Relaxed surfaces of C12Hf8Zr8F9 (R3)

Miller indices refer to the conventional cell with roughly a = 6.7 Å, c = 37.6 Å. A slab's termination, or an adsorbate's site, needn't be the most stable one. Unless it was free, the lattice is the bulk crystal's, which may come from another functional.

A (0001) slab (12 C, 9 F, 8 Hf and 8 Zr atoms), relaxed in RPBE with the first 20 atoms held:
37
Lattice="6.6371 0 0 -3.3185 5.7479 0 0 0 25.4974" pbc="T T F"
F 0 1.914 6.156
F 3.319 1.916 6.16
F -1.66 4.791 6.156
F 1.661 4.79 6.156
Zr 0 0 7.518
Zr -1.658 2.874 7.518
Zr 1.659 2.875 7.518
Zr -0.001 5.747 7.518
C 1.659 0.958 8.665
C 4.978 0.958 8.665
C 0 3.832 8.666
C 3.318 3.832 8.665
Hf 0.001 1.917 10.122
Hf 3.319 1.916 10.115
Hf -1.659 4.789 10.122
Hf 1.658 4.79 10.122
C 0 0 11.409
C 3.317 0 11.406
C -1.658 2.873 11.406
C 1.659 2.875 11.406
Hf 1.67 0.955 12.704
Hf 4.975 0.969 12.704
Hf 0 3.832 12.71
Hf 3.311 3.824 12.704
C 3.319 1.916 14.08
C -0.013 1.94 14.175
C -1.632 4.789 14.175
C 1.645 4.767 14.175
Zr 0 0 15.369
Zr 3.405 0.03 15.369
Zr 1.642 2.784 15.369
Zr 4.909 2.933 15.369
F 0 3.832 16.582
F 3.319 1.916 16.704
F 5.057 0.154 16.813
F 0.923 1.292 16.813
F 3.975 4.302 16.813

A (0001) slab (12 C, 9 F, 8 Hf and 8 Zr atoms), relaxed in RPBE with the first 17 atoms held:
37
Lattice="6.6371 0 0 -3.3185 5.7479 0 0 0 25.4974" pbc="T T F"
F 5.06 0.175 6.206
F 0.94 1.279 6.206
F 3.956 4.294 6.206
F 3.319 1.916 6.312
F 0 3.832 6.429
Zr 0 0 7.65
Zr 3.404 0.03 7.647
Zr 1.642 2.785 7.647
Zr 4.909 2.933 7.647
C -0.013 1.94 8.835
C -1.632 4.789 8.835
C 1.645 4.766 8.835
C 3.319 1.916 8.932
Hf 1.671 0.956 10.317
Hf 4.973 0.969 10.317
Hf 0 3.832 10.309
Hf 3.311 3.823 10.317
C 0 0 11.598
C 3.317 0 11.6
C -1.659 2.873 11.6
C 1.66 2.875 11.6
Hf 0 1.917 12.907
Hf 3.319 1.916 12.915
Hf -1.659 4.789 12.907
Hf 1.658 4.79 12.907
C 1.658 0.957 14.355
C 4.979 0.958 14.355
C 0 3.832 14.355
C 3.318 3.833 14.355
Zr 0 0 15.507
Zr 3.319 0 15.507
Zr -1.659 2.875 15.507
Zr 1.659 2.874 15.507
F -0.001 1.917 16.866
F 3.319 1.916 16.866
F -1.658 4.79 16.866
F 1.658 4.789 16.866

A (0001) slab with CO added as an adsorbate (13 C, 9 F, 8 Hf, 1 O and 8 Zr atoms), relaxed in RPBE with the first 17 atoms held:
39
Lattice="6.6371 0 0 -3.3185 5.7479 0 0 0 25.4974" pbc="T T F"
F 5.06 0.175 6.206
F 0.94 1.279 6.206
F 3.956 4.294 6.206
F 3.319 1.916 6.312
F 0 3.832 6.429
Zr 0 0 7.65
Zr 3.404 0.03 7.647
Zr 1.642 2.785 7.647
Zr 4.909 2.933 7.647
C -0.013 1.94 8.835
C -1.632 4.789 8.835
C 1.645 4.766 8.835
C 3.319 1.916 8.932
Hf 1.671 0.956 10.317
Hf 4.973 0.969 10.317
Hf 0 3.832 10.309
Hf 3.311 3.823 10.317
C 0 0 11.597
C 3.317 0.001 11.599
C 1.66 2.875 11.599
C 4.978 2.873 11.599
Hf 0.001 1.917 12.905
Hf 3.318 1.916 12.913
Hf -1.659 4.789 12.905
Hf 1.658 4.79 12.905
C 1.658 0.957 14.351
C 4.979 0.958 14.35
C 0 3.832 14.352
C 3.317 3.833 14.351
Zr 0 0 15.504
Zr 3.319 0 15.504
Zr -1.659 2.874 15.504
Zr 1.659 2.874 15.505
F -0.004 1.915 16.858
F 3.321 1.915 16.858
F -1.659 4.79 16.861
F 1.659 4.792 16.862
C 1.56 3.453 20.342
O 1.369 4.328 21.047

A (0001) slab with CO added as an adsorbate (13 C, 9 F, 8 Hf, 1 O and 8 Zr atoms), relaxed in RPBE with the first 20 atoms held:
39
Lattice="6.6371 0 0 -3.3185 5.7479 0 0 0 25.4974" pbc="T T F"
F 0 1.914 6.156
F 3.319 1.916 6.16
F -1.66 4.791 6.156
F 1.661 4.79 6.156
Zr 0 0 7.518
Zr -1.658 2.874 7.518
Zr 1.659 2.875 7.518
Zr -0.001 5.747 7.518
C 1.659 0.958 8.665
C 4.978 0.958 8.665
C 0 3.832 8.666
C 3.318 3.832 8.665
Hf 0.001 1.917 10.122
Hf 3.319 1.916 10.115
Hf -1.659 4.789 10.122
Hf 1.658 4.79 10.122
C 0 0 11.409
C 3.317 0 11.406
C -1.658 2.873 11.406
C 1.659 2.875 11.406
Hf 1.669 0.951 12.704
Hf 4.977 0.958 12.707
Hf -0.001 3.843 12.705
Hf 3.309 3.826 12.695
C 3.299 1.913 14.127
C 1.647 4.774 14.128
C 0.016 1.925 14.174
C -1.623 4.811 14.175
Zr 1.622 2.852 15.314
Zr 3.421 0.059 15.436
Zr 4.945 2.902 15.356
Zr 3.327 5.706 15.356
F 1.48 1.025 16.616
F -0.031 3.645 16.616
F 3.902 1.73 16.831
F 3.957 4.201 16.766
F 1.79 5.391 16.832
C 2.065 3.111 19.893
O 2.735 3.526 20.717

A (0001) slab (12 C, 9 F, 8 Hf and 8 Zr atoms), relaxed in RPBE with the first 20 atoms held:
37
Lattice="6.6371 0 0 -3.3185 5.7479 0 0 0 25.4974" pbc="T T F"
F 0 1.914 6.156
F 3.319 1.916 6.16
F -1.66 4.791 6.156
F 1.661 4.79 6.156
Zr 0 0 7.518
Zr -1.658 2.874 7.518
Zr 1.659 2.875 7.518
Zr -0.001 5.747 7.518
C 1.659 0.958 8.665
C 4.978 0.958 8.665
C 0 3.832 8.666
C 3.318 3.832 8.665
Hf 0.001 1.917 10.122
Hf 3.319 1.916 10.115
Hf -1.659 4.789 10.122
Hf 1.658 4.79 10.122
C 0 0 11.409
C 3.317 0 11.406
C -1.658 2.873 11.406
C 1.659 2.875 11.406
Hf 1.649 0.955 12.702
Hf 4.98 0.969 12.702
Hf 0.008 3.824 12.703
Hf 3.319 3.831 12.707
C -0.001 1.916 14.08
C 3.332 1.941 14.172
C -1.687 4.789 14.173
C 1.674 4.766 14.174
Zr 3.318 0.001 15.362
Zr 6.552 0.029 15.369
Zr 1.677 2.785 15.37
Zr -1.591 2.933 15.369
F 3.318 3.833 16.585
F 0.005 1.916 16.706
F 4.894 0.182 16.804
F 2.388 1.283 16.811
F -0.632 4.295 16.806
